Relaxed point defects in AgCON (Cmcm)

Each is one defect in a periodic cell, named by the atoms that it adds and removes. Nearby atoms may have rearranged, and its site needn't be the most stable one. Unless it was free, the lattice is the bulk crystal's, which may come from another functional.

One interstitial H atom (Ag12C12HN12O12, charge +1), loosely relaxed in r2SCAN+rVV10:
49
Lattice="-5.3459 -5.4927 5.8435 -5.3459 5.4927 5.8435 -5.3459 -5.4927 -5.8435" pbc="T T T"
Ag -5.602 -5.578 -2.844
N -3.625 -2.694 -1.591
C -3.587 -1.513 -1.575
O -7.095 -3.946 -1.529
N -7.134 -2.702 -1.498
C -7.188 -1.523 -1.47
N -8.971 -8.189 -1.323
C -8.933 -7.008 -1.347
Ag -0.176 -0.091 -0.079
Ag -8.797 -5.343 0.025
Ag -6.928 -0.001 0.003
O -1.756 -1.418 1.441
C -10.188 -9.554 1.475
N -10.583 -8.414 1.466
O -11.125 -7.353 1.453
O -7.154 -7.03 1.457
C -5.303 -3.976 1.463
C -8.819 -3.749 1.463
N -5.294 -2.797 1.461
N -8.996 -2.579 1.462
O -5.281 -1.556 1.459
O -9.159 -1.343 1.461
H -9.119 1.148 1.496
Ag -8.788 -5.34 2.904
Ag -6.942 -0.011 2.913
Ag -3.616 -0.017 2.939
Ag -12.741 -5.395 2.951
O -9.003 1.556 4.227
O -10.683 -4.089 4.271
C -5.416 3.809 4.251
N -10.72 -2.849 4.387
N -7.124 -2.711 4.429
C -7.187 -1.534 4.384
N -5.375 2.638 4.373
O -7.076 -3.955 4.477
C -10.761 -1.677 4.506
O -5.341 1.398 4.491
O -14.347 -3.939 4.552
Ag -8.953 -5.508 5.823
Ag -7.392 0.097 5.802
Ag -10.683 -0.058 5.859
C -8.825 -3.976 7.308
C -12.264 -3.944 7.308
N -12.379 -2.766 7.303
N -8.866 -2.795 7.305
O -8.92 -1.557 7.302
C -7.253 1.649 7.3
N -7.156 2.824 7.293
Ag -10.701 -0.06 8.744

One interstitial H atom (Ag12C12HN12O12, charge -1), relaxed in r2SCAN+rVV10:
49
Lattice="-5.3459 -5.4927 5.8435 -5.3459 5.4927 5.8435 -5.3459 -5.4927 -5.8435" pbc="T T T"
Ag -5.385 -5.198 -3.121
N -8.823 -8.331 -1.452
N -3.489 -2.759 -1.405
C -6.933 -1.546 -1.374
C -8.958 -7.164 -1.329
O -7.196 -3.951 -1.277
N -7.071 -2.717 -1.316
C -3.478 -1.584 -1.285
Ag -5.396 -5.319 -0.071
Ag -3.317 -0.146 0.309
Ag -9.563 -6.087 0.634
H -9.076 -9.14 1.129
N -10.649 -7.966 1.192
O -8.839 -1.755 1.186
C -10.154 -9.172 1.27
N -8.941 -2.978 1.344
O -7.093 -6.866 1.439
C -9.027 -4.152 1.479
C -5.268 -3.855 1.501
N -5.266 -2.673 1.504
O -5.249 -1.432 1.51
O -1.83 -1.712 1.604
C -3.619 1.448 1.718
Ag -12.154 -5.778 2.748
Ag -7.038 0.075 2.79
Ag -9.052 -5.412 3.252
Ag -3.573 0.073 3.345
C -7.234 -1.592 4.11
N -7.223 -2.771 4.173
C -10.762 -1.301 4.182
O -14.074 -4.084 4.343
O -7.188 -4.007 4.293
N -10.665 -2.473 4.295
O -8.87 1.499 4.292
O -10.56 -3.703 4.434
N -5.424 2.784 4.442
C -5.439 3.965 4.399
O -5.425 1.543 4.493
Ag -12.19 -5.303 5.72
Ag -5.446 -5.371 5.82
Ag -7.255 -0.226 5.773
O -6.597 -2.253 7.184
O -9.317 -1.683 7.197
C -7.152 1.37 7.234
C -12.179 -3.781 7.257
N -12.28 -2.604 7.272
N -7.161 2.547 7.332
N -9.158 -2.893 7.39
Ag -10.591 0.03 8.766

One interstitial H atom (Ag12C12HN12O12, atomic moments summing to 0.8 μB), loosely relaxed in r2SCAN+rVV10:
49
Lattice="-5.3459 -5.4927 5.8435 -5.3459 5.4927 5.8435 -5.3459 -5.4927 -5.8435" pbc="T T T"
Ag -5.672 -5.495 -2.956
N -3.597 -2.739 -1.567
C -3.65 -1.557 -1.588
N -8.941 -8.227 -1.35
C -8.998 -7.045 -1.328
O -7.188 -3.999 -1.275
N -7.157 -2.755 -1.261
C -7.114 -1.576 -1.274
Ag -5.287 -5.427 -0.015
Ag -3.463 -0.055 -0.036
Ag -0.31 0.001 0.023
Ag -9.083 -5.426 0.054
C -10.23 -9.527 1.462
N -10.516 -8.286 1.462
O -11.584 -7.632 1.461
O -7.112 -6.849 1.462
C -5.204 -3.867 1.46
C -9.053 -3.818 1.464
N -5.214 -2.686 1.461
N -9.018 -2.636 1.462
O -1.928 -1.72 1.458
O -8.994 -1.397 1.459
O -5.216 -1.442 1.462
H -9.131 1.303 1.463
Ag -9.08 -5.419 2.874
Ag -6.958 0.105 2.898
Ag -12.38 -5.645 2.964
Ag -3.472 -0.055 2.972
O -7.186 -4.001 4.201
N -7.158 -2.757 4.185
C -7.116 -1.578 4.195
O -8.896 1.517 4.291
O -5.284 1.545 4.338
N -5.384 2.786 4.35
O -10.626 -3.944 4.433
N -10.733 -2.703 4.415
C -10.845 -1.528 4.401
C -5.49 3.962 4.357
O -14.236 -3.971 4.476
Ag -7.035 -0.155 5.804
Ag -12.298 -5.389 5.868
C -8.776 -4.002 7.307
C -12.24 -3.769 7.307
N -8.901 -2.826 7.303
N -12.344 -2.591 7.306
O -9.002 -1.593 7.299
C -7.077 1.359 7.304
N -7.17 2.536 7.303
Ag -10.629 0.062 8.772

F in place of one O atom (Ag12C12FN12O11, charge +1), loosely relaxed in r2SCAN+rVV10:
48
Lattice="-5.3459 -5.4927 5.8435 -5.3459 5.4927 5.8435 -5.3459 -5.4927 -5.8435" pbc="T T T"
O -7.067 -3.958 -1.547
N -7.095 -2.715 -1.533
N -3.597 -2.715 -1.518
C -7.148 -1.535 -1.501
C -3.563 -1.535 -1.495
N -8.916 -8.272 -1.432
C -8.921 -7.092 -1.443
Ag -8.899 -5.511 0.015
Ag -10.678 -0.12 0.004
Ag -7.036 -0.009 0.008
N -10.545 -8.355 1.346
C -10.627 -9.524 1.422
O -7.14 -6.995 1.444
C -8.55 -3.863 1.423
N -8.736 -2.697 1.428
O -8.876 -1.453 1.421
O -1.823 -1.417 1.438
C -5.34 -4.003 1.487
N -5.352 -2.822 1.477
O -5.36 -1.582 1.473
F -10.706 -5.603 1.625
Ag -12.617 -5.403 2.933
Ag -8.756 -5.425 2.924
Ag -10.691 -0.026 2.938
Ag -7.218 -0.009 2.951
Ag -3.532 -0.021 2.955
O -10.687 -4.033 4.291
O -8.971 1.534 4.319
O -14.257 -4.027 4.431
N -10.699 -2.788 4.35
N -7.126 -2.764 4.439
C -10.709 -1.609 4.404
C -7.158 -1.584 4.419
N -5.356 2.642 4.429
C -5.368 3.82 4.354
O -7.101 -4.01 4.46
O -5.35 1.397 4.488
Ag -8.97 -5.488 5.846
Ag -10.704 -0.054 5.846
Ag -7.172 0.019 5.86
C -12.438 -3.928 7.327
C -8.929 -3.923 7.33
N -12.465 -2.749 7.308
N -8.913 -2.743 7.316
O -8.902 -1.496 7.299
C -7.471 1.663 7.271
N -7.306 2.83 7.282
Ag -10.69 -0.071 8.8

F in place of one O atom (Ag12C12FN12O11, charge -1), loosely relaxed in r2SCAN+rVV10:
48
Lattice="-5.3459 -5.4927 5.8435 -5.3459 5.4927 5.8435 -5.3459 -5.4927 -5.8435" pbc="T T T"
O -7.011 -4.024 -1.651
N -7.099 -2.784 -1.59
N -8.955 -8.301 -1.529
C -8.925 -7.122 -1.527
C -7.19 -1.608 -1.533
N -3.628 -2.795 -1.411
C -3.598 -1.616 -1.402
Ag -8.965 -5.683 0.017
Ag -5.516 -5.507 0.008
Ag -10.54 -0.087 0.027
Ag -7.113 -0.088 -0.047
N -10.103 -8.327 1.383
O -1.768 -1.397 1.441
C -10.329 -9.475 1.455
O -7.128 -7.137 1.465
F -10.803 -5.624 1.479
C -8.541 -4.022 1.451
C -5.435 -3.951 1.474
N -8.675 -2.849 1.45
N -5.385 -2.773 1.471
O -8.786 -1.602 1.452
O -5.335 -1.529 1.468
Ag -8.955 -5.631 2.933
Ag -12.633 -5.474 2.924
Ag -5.523 -5.519 2.926
Ag -10.567 -0.049 2.892
Ag -7.134 -0.103 2.959
Ag -3.52 0 2.968
O -14.331 -4.051 4.343
O -10.715 -4.011 4.29
N -10.732 -2.772 4.339
C -10.751 -1.591 4.386
O -8.999 1.455 4.402
N -5.377 2.687 4.413
C -5.398 3.867 4.366
N -7.095 -2.799 4.521
C -7.182 -1.623 4.454
O -5.357 1.447 4.463
O -7.011 -4.038 4.593
Ag -8.886 -5.492 5.83
Ag -7.261 0.011 5.831
C -12.339 -4.059 7.309
C -8.918 -3.926 7.314
N -12.39 -2.88 7.309
N -8.962 -2.745 7.306
O -9.015 -1.505 7.298
C -7.552 1.7 7.281
N -7.321 2.858 7.282

F in place of one O atom (Ag12C12FN12O11, atomic moments summing to 0.9 μB), loosely relaxed in r2SCAN+rVV10:
48
Lattice="-5.3459 -5.4927 5.8435 -5.3459 5.4927 5.8435 -5.3459 -5.4927 -5.8435" pbc="T T T"
O -7.037 -3.987 -1.662
N -7.105 -2.747 -1.614
C -7.178 -1.569 -1.555
N -8.937 -8.313 -1.539
C -8.944 -7.134 -1.521
N -3.612 -2.798 -1.404
C -3.609 -1.618 -1.406
Ag -8.989 -5.687 0.035
Ag -5.511 -5.542 -0.007
Ag -10.537 -0.089 0.013
Ag -7.054 -0.089 -0.022
C -10.315 -9.485 1.443
N -10.06 -8.341 1.387
C -8.599 -4.046 1.446
N -8.724 -2.872 1.443
O -8.804 -1.625 1.441
O -1.798 -1.357 1.444
O -7.119 -7.117 1.46
F -10.85 -5.713 1.504
C -5.437 -4.002 1.474
N -5.388 -2.823 1.472
O -5.334 -1.582 1.47
Ag -8.951 -5.62 2.92
Ag -5.522 -5.56 2.937
Ag -12.656 -5.387 2.916
Ag -7.089 -0.102 2.944
Ag -10.548 -0.043 2.904
Ag -3.534 0.009 2.978
O -14.287 -4.068 4.321
O -10.72 -4.028 4.257
N -10.729 -2.788 4.313
C -10.742 -1.608 4.368
O -8.965 1.449 4.421
N -5.378 2.667 4.442
C -5.394 3.847 4.383
N -7.107 -2.774 4.535
C -7.176 -1.597 4.47
O -5.367 1.426 4.5
O -7.044 -4.014 4.593
Ag -8.916 -5.482 5.826
Ag -7.29 0.085 5.835
C -12.327 -4.041 7.312
C -8.936 -3.915 7.32
N -12.378 -2.863 7.308
N -8.951 -2.734 7.31
O -8.987 -1.49 7.299
C -7.498 1.73 7.281
N -7.315 2.894 7.285

B in place of one C atom (Ag12BC11N12O12, charge -1), relaxed in r2SCAN+rVV10:
48
Lattice="-5.3459 -5.4927 5.8435 -5.3459 5.4927 5.8435 -5.3459 -5.4927 -5.8435" pbc="T T T"
Ag -5.344 -5.452 -5.785
Ag -5.339 -5.454 -2.98
N -8.897 -8.283 -1.531
C -8.914 -7.103 -1.529
O -7.153 -4.035 -1.382
N -7.146 -2.791 -1.398
N -3.552 -2.79 -1.389
C -7.141 -1.611 -1.401
C -3.566 -1.61 -1.393
Ag -9.028 -5.59 -0.023
Ag -5.348 -5.449 -0.01
B -10.675 -9.289 1.462
N -10.683 -8.03 1.461
O -7.132 -6.966 1.459
O -10.691 -6.726 1.461
C -8.918 -4.012 1.464
C -5.339 -3.874 1.46
N -8.872 -2.832 1.46
N -5.346 -2.692 1.459
O -8.84 -1.59 1.457
O -1.854 -1.585 1.462
O -5.354 -1.449 1.458
Ag -12.348 -5.589 2.942
Ag -9.028 -5.591 2.947
Ag -5.346 -5.448 2.933
Ag -7.244 0.017 2.918
Ag -3.464 0.017 2.918
O -14.222 -4.034 4.297
O -7.152 -4.032 4.307
N -7.146 -2.789 4.32
C -7.143 -1.608 4.321
O -5.344 1.539 4.316
N -10.695 -2.713 4.406
C -10.701 -1.533 4.354
N -5.349 2.78 4.361
C -5.354 3.961 4.41
O -10.689 -3.955 4.454
O -8.878 1.459 4.471
Ag -12.586 -5.476 5.844
Ag -7.005 -0.091 5.819
Ag -8.8 -5.476 5.851
C -12.49 -3.896 7.304
C -8.879 -3.892 7.306
N -12.475 -2.716 7.303
N -8.904 -2.712 7.304
O -8.912 -1.469 7.302
C -7.094 1.487 7.304
N -7.154 2.667 7.304

B in place of one C atom (Ag12BC11N12O12, charge +1, atomic moments summing to 1.6 μB), loosely relaxed in r2SCAN+rVV10:
48
Lattice="-5.3459 -5.4927 5.8435 -5.3459 5.4927 5.8435 -5.3459 -5.4927 -5.8435" pbc="T T T"
Ag -5.352 -5.463 -5.808
Ag -5.359 -5.466 -2.963
C -8.907 -7.07 -1.464
O -7.1 -4.003 -1.491
N -7.125 -2.761 -1.472
N -3.576 -2.757 -1.471
C -7.143 -1.58 -1.461
C -3.559 -1.576 -1.46
N -8.924 -8.251 -1.45
Ag -8.823 -5.476 -0.043
Ag -7.102 -0.023 0.012
Ag -3.594 -0.019 0.017
B -10.682 -9.365 1.459
N -10.68 -8.053 1.457
O -7.175 -7.007 1.456
O -10.671 -6.825 1.457
C -8.847 -3.972 1.463
C -5.34 -3.935 1.46
N -8.861 -2.789 1.461
N -5.346 -2.754 1.46
O -8.873 -1.554 1.46
O -5.353 -1.513 1.461
O -1.819 -1.55 1.455
Ag -7.118 -0.023 2.91
Ag -3.594 -0.021 2.905
Ag -12.547 -5.48 2.962
Ag -8.816 -5.473 2.97
O -10.691 -3.975 4.343
O -14.293 -3.999 4.414
O -7.089 -4.002 4.424
N -7.119 -2.76 4.401
N -10.696 -2.737 4.358
C -10.701 -1.555 4.367
C -7.142 -1.58 4.385
O -8.947 1.494 4.356
O -5.345 1.52 4.425
N -5.347 2.757 4.409
C -5.35 3.94 4.397
Ag -7.196 0.015 5.802
Ag -10.69 -0.022 5.854
C -12.466 -3.936 7.304
C -8.907 -3.93 7.306
N -12.495 -2.755 7.301
N -8.885 -2.749 7.305
O -8.865 -1.507 7.302
C -7.167 1.525 7.305
N -7.165 2.707 7.302
Ag -10.687 -0.025 8.747

B in place of one C atom (Ag12BC11N12O12, atomic moments summing to 0.8 μB), loosely relaxed in r2SCAN+rVV10:
48
Lattice="-5.3459 -5.4927 5.8435 -5.3459 5.4927 5.8435 -5.3459 -5.4927 -5.8435" pbc="T T T"
Ag -5.34 -5.462 -5.782
Ag -5.359 -5.463 -2.984
N -8.91 -8.266 -1.469
C -8.91 -7.086 -1.473
O -7.124 -4.018 -1.463
N -7.133 -2.775 -1.456
N -3.566 -2.774 -1.451
C -7.14 -1.595 -1.453
C -3.563 -1.594 -1.449
Ag -8.865 -5.501 -0.028
Ag -5.346 -5.493 -0.009
Ag -7.129 -0.019 0.004
Ag -3.569 -0.017 0.009
B -10.683 -9.307 1.462
N -10.683 -8.016 1.46
O -7.158 -7.003 1.458
O -10.684 -6.765 1.459
C -8.84 -3.965 1.462
C -5.34 -3.929 1.461
N -8.845 -2.783 1.46
N -5.346 -2.748 1.46
O -8.851 -1.544 1.459
O -5.354 -1.504 1.459
O -1.848 -1.542 1.458
Ag -12.5 -5.501 2.949
Ag -7.132 -0.02 2.916
Ag -3.572 -0.016 2.916
Ag -8.855 -5.498 2.955
O -14.258 -4.016 4.38
O -10.688 -3.981 4.35
O -7.117 -4.017 4.39
N -7.131 -2.774 4.381
N -10.696 -2.738 4.356
C -10.702 -1.557 4.358
C -7.141 -1.594 4.374
O -8.917 1.476 4.387
O -5.343 1.512 4.418
N -5.347 2.755 4.41
C -5.351 3.936 4.405
Ag -7.163 -0.004 5.813
C -12.462 -3.933 7.305
C -8.914 -3.927 7.305
N -12.484 -2.752 7.303
N -8.897 -2.746 7.303
O -8.883 -1.504 7.303
C -7.173 1.53 7.305
N -7.183 2.712 7.303
Ag -10.691 -0.001 8.772

B in place of one C atom (Ag12BC11N12O12, charge -2, atomic moments summing to 0.7 μB), loosely relaxed in r2SCAN+rVV10:
48
Lattice="-5.3459 -5.4927 5.8435 -5.3459 5.4927 5.8435 -5.3459 -5.4927 -5.8435" pbc="T T T"
N -8.786 -8.053 -1.799
C -8.7 -6.872 -1.742
N -3.613 -2.87 -1.269
C -3.723 -1.694 -1.281
O -7.202 -3.616 -1.188
N -7.344 -2.382 -1.064
C -7.463 -1.201 -1
Ag -0.296 -0.251 -0.212
Ag -9.017 -5.537 -0.125
Ag -5.502 -5.22 -0.034
Ag -8.352 0.319 0.392
B -10.418 -9.7 1.236
O -1.737 -1.748 1.186
N -10.57 -8.435 1.325
C -5.386 -3.664 1.439
O -10.725 -7.175 1.456
O -7.312 -6.859 1.513
C -9.089 -4.215 1.54
N -5.351 -2.484 1.462
O -5.318 -1.242 1.488
N -8.985 -3.049 1.72
O -8.91 -1.832 1.93
Ag -5.333 -5.383 2.773
Ag -2.752 0.257 2.757
Ag -10.649 -0.144 2.894
Ag -9.386 -5.805 2.969
Ag -6.957 -0.008 2.988
Ag -12.313 -5.403 3.15
O -14.197 -3.801 3.98
O -4.966 1.454 3.958
N -5.207 2.674 3.976
O -7.218 -4.135 4.15
N -7.059 -2.902 4.241
C -6.925 -1.732 4.287
O -8.851 1.385 4.602
C -10.732 -1.513 4.653
O -10.906 -3.929 4.796
N -10.801 -2.69 4.753
Ag -8.975 -5.426 5.818
Ag -6.736 -0.289 5.82
C -8.635 -3.733 7.087
N -6.978 2.503 7.073
N -8.688 -2.555 7.156
O -8.705 -1.31 7.247
C -6.85 1.33 7.2
N -12.571 -2.606 7.491
C -12.547 -3.779 7.604
C -10.798 -1.664 9.847

B in place of one C atom (Ag12BC11N12O12, charge -3), loosely relaxed in r2SCAN+rVV10:
48
Lattice="-5.3459 -5.4927 5.8435 -5.3459 5.4927 5.8435 -5.3459 -5.4927 -5.8435" pbc="T T T"
B -5.217 -4.276 -4.147
Ag -5.797 -5.728 -2.636
C -8.91 -7.001 -1.614
N -8.763 -8.175 -1.524
N -3.578 -2.623 -1.17
C -6.868 -1.598 -1.237
C -3.45 -1.447 -1.233
N -7.077 -2.755 -1.137
O -7.368 -3.952 -0.984
Ag -9.8 -5.729 -0.109
Ag -10.446 -0.198 -0.008
Ag -5.606 -5.343 0.246
O -8.764 -1.933 0.992
N -9.108 -3.092 1.255
C -9.438 -4.216 1.435
N -5.244 -2.443 1.541
O -5.257 -1.199 1.539
O -10.802 -7.229 1.577
C -5.224 -3.623 1.556
N -10.647 -8.486 1.71
O -7.232 -6.791 1.73
Ag -8.558 0.273 2.474
Ag -3.33 0.087 2.831
Ag -12.351 -5.732 2.99
Ag -9.297 -5.607 3.032
O -7.263 -3.668 3.809
N -7.472 -2.437 3.788
C -7.62 -1.257 3.815
O -5.358 1.576 3.878
N -5.09 2.794 3.898
O -13.991 -3.911 4.448
O -10.401 -4.001 4.823
N -10.696 -2.793 4.841
O -9.035 1.634 4.757
C -10.984 -1.648 4.854
Ag -7.192 0.091 5.48
Ag -7.836 -5.306 5.727
Ag -12.18 -5.37 5.936
O -8.697 -1.431 7.052
C -12.571 -3.703 7.227
N -8.612 -2.668 7.176
C -8.47 -3.84 7.263
C -7.144 1.264 7.347
O -6.851 3.681 7.338
N -12.561 -2.535 7.39
N -7.066 2.452 7.489
Ag -10.145 0.292 8.775
C -10.23 -1.537 9.872

Pd in place of one Ag atom (Ag11C12N12O12Pd, charge +1), loosely relaxed in r2SCAN+rVV10:
48
Lattice="-5.3459 -5.4927 5.8435 -5.3459 5.4927 5.8435 -5.3459 -5.4927 -5.8435" pbc="T T T"
O -7.109 -3.947 -1.503
N -7.173 -2.705 -1.503
N -3.58 -2.721 -1.467
C -7.222 -1.525 -1.507
C -3.6 -1.54 -1.474
N -8.97 -8.286 -1.403
C -8.891 -7.108 -1.444
Ag -8.73 -5.496 -0.001
Ag -7.173 -0.002 -0.002
Pd -0.426 0.006 0.013
C -10.932 -9.464 1.334
N -10.86 -8.283 1.388
C -8.879 -3.887 1.446
N -8.957 -2.709 1.408
O -9.026 -1.466 1.367
O -10.752 -7.054 1.482
O -7.119 -7.038 1.498
C -5.293 -3.934 1.458
N -5.325 -2.754 1.48
O -5.364 -1.51 1.505
O -1.584 -1.43 1.459
Ag -8.891 -5.454 2.912
Ag -12.627 -5.395 2.91
Ag -7.242 -0.09 2.933
Ag -3.519 -0.049 2.93
Ag -10.582 0.086 2.979
O -10.722 -3.986 4.34
O -6.945 -4.053 4.395
N -6.964 -2.801 4.435
N -10.68 -2.742 4.369
C -10.645 -1.562 4.393
C -7.055 -1.623 4.436
O -8.898 1.53 4.387
O -5.4 1.554 4.362
O -14.389 -4.037 4.484
N -5.519 2.783 4.459
C -5.604 3.963 4.518
Ag -9.069 -5.488 5.84
Ag -10.669 0.002 5.844
Ag -6.834 0.004 5.849
C -12.551 -3.968 7.343
C -8.933 -3.955 7.321
N -12.515 -2.788 7.34
N -8.927 -2.774 7.318
O -8.916 -1.532 7.309
C -7.045 1.632 7.258
N -6.952 2.81 7.261
Ag -10.626 -0.093 8.717

Pd in place of one Ag atom (Ag11C12N12O12Pd, charge -1), loosely relaxed in r2SCAN+rVV10:
48
Lattice="-5.3459 -5.4927 5.8435 -5.3459 5.4927 5.8435 -5.3459 -5.4927 -5.8435" pbc="T T T"
N -8.902 -8.113 -1.597
C -9.035 -6.943 -1.502
O -7.126 -4.049 -1.469
N -7.193 -2.804 -1.438
N -3.503 -2.815 -1.421
C -7.268 -1.626 -1.408
C -3.442 -1.636 -1.394
Ag -9.084 -5.467 0.003
Ag -5.357 -5.49 -0.038
C -10.684 -9.419 1.228
O -5.355 -1.486 1.329
N -10.682 -8.254 1.435
O -7.108 -6.924 1.422
C -5.342 -3.91 1.446
N -5.348 -2.727 1.391
C -8.988 -3.996 1.506
O -10.683 -7.008 1.594
N -8.869 -2.825 1.593
O -8.762 -1.599 1.699
O -1.94 -1.597 1.696
Ag -10.691 -0.086 2.746
Ag -6.999 0.09 2.825
Ag -3.696 0.111 2.831
Ag -12.367 -5.563 2.986
Ag -8.989 -5.574 2.994
Ag -5.337 -5.407 3.051
O -14.124 -3.843 4.129
O -7.24 -3.858 4.15
N -7.137 -2.632 4.257
C -10.703 -1.591 4.339
C -7.021 -1.46 4.345
O -5.344 1.549 4.266
N -10.695 -2.774 4.403
O -8.899 1.433 4.393
N -5.35 2.798 4.412
O -10.685 -4.015 4.473
C -5.353 3.965 4.609
Ag -13.066 -5.481 5.823
Ag -8.35 -5.488 5.834
Pd -5.351 -5.469 5.816
Ag -6.943 0.026 5.842
C -12.576 -3.855 7.209
C -8.795 -3.844 7.209
N -12.51 -2.676 7.237
N -8.87 -2.665 7.233
O -8.936 -1.421 7.259
C -7.008 1.504 7.339
N -7.152 2.672 7.428

Pd in place of one Ag atom (Ag11C12N12O12Pd, atomic moments summing to 0.9 μB), loosely relaxed in r2SCAN+rVV10:
48
Lattice="-5.3459 -5.4927 5.8435 -5.3459 5.4927 5.8435 -5.3459 -5.4927 -5.8435" pbc="T T T"
N -9.002 -8.201 -1.511
C -9 -7.021 -1.493
O -7.139 -4.007 -1.456
N -7.214 -2.765 -1.454
C -7.295 -1.587 -1.456
N -3.481 -2.775 -1.434
C -3.419 -1.596 -1.441
Ag -9.061 -5.477 -0.012
Ag -5.353 -5.489 -0.019
C -10.681 -9.425 1.344
O -7.14 -6.967 1.403
C -5.348 -3.876 1.412
N -5.351 -2.694 1.382
O -5.354 -1.452 1.351
N -10.686 -8.251 1.485
C -8.967 -3.941 1.476
N -8.973 -2.76 1.499
O -8.977 -1.518 1.52
O -1.696 -1.495 1.501
O -10.691 -7.012 1.619
Ag -12.523 -5.493 2.938
Ag -8.86 -5.516 2.941
Ag -5.355 -5.48 2.887
Ag -10.673 0.002 2.923
Ag -7.125 0.031 2.88
Ag -3.537 0.041 2.875
O -5.339 1.558 4.233
O -14.35 -3.952 4.315
O -7.038 -3.951 4.332
N -7.041 -2.708 4.348
O -10.694 -4.036 4.446
N -10.696 -2.793 4.418
C -10.698 -1.611 4.393
C -7.043 -1.527 4.364
O -8.88 1.475 4.412
N -5.345 2.799 4.357
C -5.35 3.973 4.488
Ag -12.739 -5.49 5.831
Ag -8.682 -5.483 5.831
Pd -5.345 -5.461 5.835
Ag -6.965 0.022 5.841
N -8.843 -2.703 7.25
O -8.905 -1.461 7.247
C -12.602 -3.895 7.261
C -8.776 -3.882 7.257
N -12.54 -2.716 7.251
C -7.043 1.574 7.315
N -7.042 2.754 7.33

Cd in place of one Ag atom (Ag11C12CdN12O12, charge +1), loosely relaxed in r2SCAN+rVV10:
48
Lattice="-5.3459 -5.4927 5.8435 -5.3459 5.4927 5.8435 -5.3459 -5.4927 -5.8435" pbc="T T T"
Ag -5.339 -5.395 -2.816
O -7.135 -3.932 -1.475
N -7.122 -2.689 -1.497
N -3.57 -2.678 -1.495
C -7.102 -1.508 -1.521
C -3.599 -1.497 -1.515
N -8.991 -8.346 -1.356
C -8.877 -7.173 -1.414
Cd -10.679 -10.971 0.006
Ag -8.769 -5.5 -0.007
Ag -6.949 -0.009 -0.01
N -8.985 -2.645 1.337
O -9.067 -1.394 1.303
O -1.612 -1.389 1.309
O -10.699 -6.957 1.412
C -5.35 -3.929 1.443
C -8.871 -3.818 1.398
C -10.678 -9.366 1.531
N -10.688 -8.185 1.465
O -7.156 -7.059 1.457
N -5.349 -2.752 1.5
O -5.347 -1.509 1.559
Ag -12.531 -5.39 2.875
Ag -8.866 -5.379 2.882
Ag -7.187 -0.106 2.957
Ag -3.504 -0.107 2.966
O -10.686 -3.975 4.286
N -10.688 -2.732 4.341
C -5.371 3.872 4.293
C -7.177 -1.67 4.434
C -10.689 -1.554 4.393
O -5.344 1.464 4.417
O -8.892 1.572 4.365
N -5.357 2.691 4.361
O -14.416 -4.105 4.517
O -6.966 -4.092 4.531
N -7.055 -2.842 4.497
Ag -9.069 -5.485 5.841
Ag -10.677 0.01 5.842
Ag -7.283 0.003 5.844
N -7.043 2.853 7.188
C -12.439 -3.989 7.35
N -12.473 -2.809 7.324
N -8.914 -2.792 7.341
O -8.907 -1.55 7.323
C -7.161 1.68 7.251
C -8.927 -3.973 7.362
Ag -10.744 -0.102 8.619

Cd in place of one Ag atom (Ag11C12CdN12O12, atomic moments summing to 0.7 μB), loosely relaxed in r2SCAN+rVV10:
48
Lattice="-5.3459 -5.4927 5.8435 -5.3459 5.4927 5.8435 -5.3459 -5.4927 -5.8435" pbc="T T T"
C -5.41 -4.025 -4.096
Ag -5.709 -5.638 -2.758
N -8.948 -8.061 -1.712
C -8.915 -6.878 -1.667
N -7.311 -2.63 -1.482
O -7.356 -3.866 -1.377
N -3.522 -2.905 -1.299
C -3.537 -1.724 -1.321
Ag -9.011 -5.471 0.009
Ag -5.354 -5.476 -0.011
Ag -3.522 -0.004 0
O -1.416 -1.408 1.156
C -5.505 -3.785 1.316
N -5.472 -2.606 1.317
O -5.445 -1.359 1.324
O -7.353 -7.067 1.408
O -10.619 -7.101 1.587
N -10.698 -8.336 1.688
C -8.928 -4.06 1.694
N -8.954 -2.877 1.726
O -8.987 -1.632 1.715
Ag -5.665 -5.35 2.708
Ag -12.514 -5.363 2.833
Ag -3.513 0.235 2.82
Ag -8.899 -5.695 3.032
Ag -7.156 -0.119 3.003
O -14.33 -3.814 4.131
N -5.325 2.855 4.138
O -5.242 1.62 4.245
C -12.625 -6.943 4.271
C -6.937 -1.686 4.437
O -10.804 -4.115 4.54
N -10.839 -2.869 4.527
N -6.844 -2.858 4.545
C -10.88 -1.69 4.507
O -6.748 -4.101 4.646
O -8.848 1.345 4.569
Cd -15.522 -5.48 5.831
Ag -6.778 -0.008 5.831
Ag -12.606 -5.471 5.851
C -8.857 -3.761 7.147
N -8.852 -2.58 7.113
O -8.841 -1.337 7.078
N -6.848 2.842 7.103
C -6.932 1.67 7.211
C -12.598 -3.99 7.44
N -12.641 -2.811 7.353
C -10.731 -1.456 9.915

Cd in place of one Ag atom (Ag11C12CdN12O12, charge +3), loosely relaxed in r2SCAN+rVV10:
48
Lattice="-5.3459 -5.4927 5.8435 -5.3459 5.4927 5.8435 -5.3459 -5.4927 -5.8435" pbc="T T T"
O -6.532 -6.486 -4.44
O -3.633 -3.634 -1.734
O -6.93 -4.245 -1.516
N -6.93 -3 -1.544
N -3.667 -2.427 -1.521
C -6.938 -1.822 -1.531
N -8.814 -8.124 -1.368
C -8.78 -6.947 -1.3
Ag -6.896 -0.22 -0.137
Ag -8.473 -5.431 0.227
C -10.434 -9.303 1.401
N -10.497 -8.118 1.432
O -10.558 -6.898 1.467
C -5.253 -4.024 1.48
C -8.571 -3.674 1.481
N -8.516 -2.501 1.544
C -7.086 1.163 1.461
O -7.265 -7.417 1.635
N -5.216 -2.849 1.586
O -2.44 -1.077 1.562
O -5.228 -1.615 1.701
Ag -7.539 -0.685 2.526
Ag -5.773 -5.784 2.629
Ag -12.325 -5.727 2.946
Ag -10.471 0.153 2.879
Ag -8.834 -5.21 2.955
Ag -3.691 0.163 3.165
C -10.463 -1.458 4.297
C -5.292 3.95 4.342
O -14.166 -3.873 4.4
O -10.486 -3.879 4.389
N -10.471 -2.639 4.353
C -7.152 -1.702 4.445
C -9.015 -6.745 4.477
N -5.177 2.782 4.48
N -7.083 -2.863 4.615
O -5.083 1.561 4.606
O -7.084 -4.125 4.692
Ag -7.195 0.217 5.201
Cd -5.116 -5.144 5.472
Ag -10.224 0.053 5.784
Ag -9.198 -5.293 5.981
N -7.352 1.977 6.511
N -12.505 -3.153 7.385
N -8.925 -2.652 7.434
O -8.775 -1.432 7.377
C -7.14 1.283 7.44
C -9.067 -3.826 7.508
